Relaxed structures: P42/mnm MnF2(100) on Pm-3m BaSnO3(110)

3 cells of MnF2(100) on 2 of BaSnO3(110), with [01-1] along [1-10]; the film is strained by +2.3% and −1.5% in the plane and −0.4% along its normal. The learned potential PET-MAD placed the film on the substrate, for up to three pairs of terminations. DFT then relaxed up to 6 Å on each side of the interface, with the rest of the substrate held and the rest of the film rigid, and the same atoms of each slab alone.

The interface (14 Ba, 48 F, 24 Mn, 42 O and 14 Sn atoms), relaxed in r2SCAN+rVV10:
142
Lattice="0 5.8312 0 -8.2465 0 0 0 0 53.76" pbc="T T F"
O -6.184 4.471 7.141
O -2.061 4.471 7.141
Ba -8.245 5.684 8.149
Ba -4.122 5.684 8.149
O -8.245 2.621 8.293
O -4.122 2.621 8.293
Sn -6.183 2.974 8.39
Sn -2.06 2.974 8.39
O -6.185 1.304 9.589
O -2.061 1.304 9.589
O -6.188 4.23 9.961
O -2.065 4.23 9.961
O -4.124 0.017 11.22
O -0.001 0.017 11.22
Sn -6.185 5.826 11.224
Sn -2.062 5.826 11.224
Ba -4.126 2.889 11.271
Ba -0.003 2.889 11.271
O -6.185 1.458 12.693
O -2.062 1.458 12.693
O -6.185 4.373 12.693
O -2.062 4.373 12.693
Ba -4.123 0 14.151
Ba 0 0 14.151
Sn -6.185 2.916 14.151
O -4.123 2.916 14.151
Sn -2.062 2.916 14.151
O 0 2.916 14.151
O -6.185 1.458 15.609
O -2.062 1.458 15.609
O -6.185 4.373 15.609
O -2.062 4.373 15.609
Sn -6.185 0 17.067
O -4.123 0 17.067
Sn -2.062 0 17.067
O 0 0 17.067
Ba -4.123 2.916 17.067
Ba 0 2.916 17.067
O -6.185 1.458 18.524
O -2.062 1.458 18.524
O -6.185 4.373 18.524
O -2.062 4.373 18.524
Ba -4.123 0 19.982
Ba 0 0 19.982
Sn -6.185 2.916 19.982
O -4.123 2.916 19.982
Sn -2.062 2.916 19.982
O 0 2.916 19.982
O -6.185 1.458 21.44
O -2.062 1.458 21.44
O -6.185 4.373 21.44
O -2.062 4.373 21.44
O -8.244 5.795 22.832
Sn -6.197 0.011 22.915
O -4.123 0.025 22.939
Sn -2.05 0.001 22.878
Ba -8.226 2.91 22.896
Ba -4.143 2.912 22.878
O -2.019 4.352 24.29
O -1.925 1.411 24.401
O -6.325 1.478 24.357
O -6.209 4.412 24.418
O -4.126 2.655 25.56
Sn -2.077 2.935 25.764
Ba -4.097 5.805 25.786
Ba -0.061 5.772 25.779
Sn -6.148 2.919 25.864
O -8.227 2.906 25.983
F -6.116 1.21 27.119
O -2.424 4.289 27.147
F -2.11 1.447 27.269
O -5.668 4.14 27.414
F -0.105 5.751 28.282
Mn -3.74 3.731 28.503
Mn -6.358 5.555 28.748
Mn -0.776 1.77 28.908
F -4.376 5.507 29.501
F -7.109 1.624 29.667
F -1.736 3.351 29.725
F -4.433 2.535 30.041
F -1.697 0.601 30.312
F -7.122 4.498 30.349
Mn -3.612 0.806 31.105
Mn -0.882 4.638 31.121
Mn -6.308 2.741 31.163
F -2.812 4.874 32.045
F -5.489 0.99 32.052
F -0.022 2.91 32.062
F -2.786 1.974 32.606
F -5.508 3.909 32.634
F -0.033 5.83 32.622
Mn -0.859 1.756 33.547
Mn -3.607 3.699 33.547
Mn -6.356 5.643 33.547
F -7.192 1.546 34.491
F -1.694 3.49 34.491
F -4.443 5.434 34.491
F -1.694 0.574 35.011
F -4.443 2.518 35.011
F -7.192 4.462 35.011
Mn -3.607 0.784 35.955
Mn -6.356 2.728 35.955
Mn -0.859 4.671 35.955
F -5.521 0.994 36.898
F -0.023 2.937 36.898
F -2.772 4.881 36.898
F -0.023 0.022 37.418
F -2.772 1.965 37.418
F -5.521 3.909 37.418
Mn -0.859 1.756 38.362
Mn -3.607 3.699 38.362
Mn -6.356 5.643 38.362
F -7.192 1.546 39.306
F -1.694 3.49 39.306
F -4.443 5.434 39.306
F -1.694 0.574 39.825
F -4.443 2.518 39.825
F -7.192 4.462 39.825
Mn -3.607 0.784 40.769
Mn -6.356 2.728 40.769
Mn -0.859 4.671 40.769
F -5.521 0.994 41.712
F -0.023 2.937 41.712
F -2.772 4.881 41.712
F -0.023 0.022 42.232
F -2.772 1.965 42.232
F -5.521 3.909 42.232
Mn -0.859 1.756 43.176
Mn -3.607 3.699 43.176
Mn -6.356 5.643 43.176
F -7.192 1.546 44.12
F -1.694 3.49 44.12
F -4.443 5.434 44.12
F -1.694 0.574 44.639
F -4.443 2.518 44.639
F -7.192 4.462 44.639
Mn -3.607 0.784 45.583
Mn -6.356 2.728 45.583
Mn -0.859 4.671 45.583
F -5.521 0.994 46.526
F -0.023 2.937 46.526
F -2.772 4.881 46.526

The strained slab of P42/mnm MnF2(100) alone (48 F and 24 Mn atoms), relaxed in r2SCAN+rVV10:
72
Lattice="0 5.8312 0 -8.2465 0 0 0 0 32" pbc="T T F"
F -2.776 0.752 6.647
F -5.526 2.694 6.648
F -0.028 4.638 6.647
Mn -1.004 0.341 7.538
Mn -3.754 2.284 7.539
Mn -6.503 4.228 7.538
F -7.266 0.231 8.455
F -1.769 2.175 8.454
F -4.518 4.118 8.455
F -4.54 1.171 9.068
F -7.289 3.114 9.066
F -1.791 5.059 9.066
Mn -6.464 1.365 9.982
Mn -0.966 3.31 9.981
Mn -3.714 5.253 9.982
F -0.123 1.586 10.916
F -2.872 3.53 10.916
F -5.62 5.473 10.916
F -5.617 2.564 11.45
F -2.869 0.618 11.452
F -0.121 4.506 11.452
Mn -0.956 0.408 12.389
Mn -3.705 2.352 12.389
Mn -6.454 4.296 12.389
F -7.29 0.199 13.333
F -1.792 2.143 13.333
F -4.541 4.086 13.333
F -4.541 1.171 13.853
F -7.29 3.114 13.853
F -1.792 5.058 13.853
Mn -6.454 1.38 14.796
Mn -0.956 3.324 14.796
Mn -3.705 5.268 14.796
F -0.121 1.59 15.74
F -2.87 3.534 15.74
F -5.619 5.478 15.74
F -2.87 0.618 16.26
F -5.619 2.562 16.26
F -0.121 4.506 16.26
Mn -0.956 0.408 17.203
Mn -3.705 2.352 17.203
Mn -6.454 4.296 17.203
F -7.29 0.199 18.147
F -1.792 2.143 18.147
F -4.541 4.086 18.147
F -4.541 1.171 18.667
F -7.29 3.114 18.667
F -1.792 5.058 18.667
Mn -6.454 1.38 19.61
Mn -0.956 3.324 19.61
Mn -3.705 5.268 19.61
F -0.121 1.59 20.554
F -2.87 3.534 20.554
F -5.619 5.478 20.554
F -2.87 0.618 21.074
F -5.619 2.562 21.074
F -0.121 4.506 21.074
Mn -0.956 0.408 22.018
Mn -3.705 2.352 22.018
Mn -6.454 4.296 22.018
F -7.29 0.199 22.961
F -1.792 2.143 22.961
F -4.541 4.086 22.961
F -4.541 1.171 23.481
F -7.29 3.114 23.481
F -1.792 5.058 23.481
Mn -6.454 1.38 24.425
Mn -0.956 3.324 24.425
Mn -3.705 5.268 24.425
F -0.121 1.59 25.369
F -2.87 3.534 25.369
F -5.619 5.478 25.369
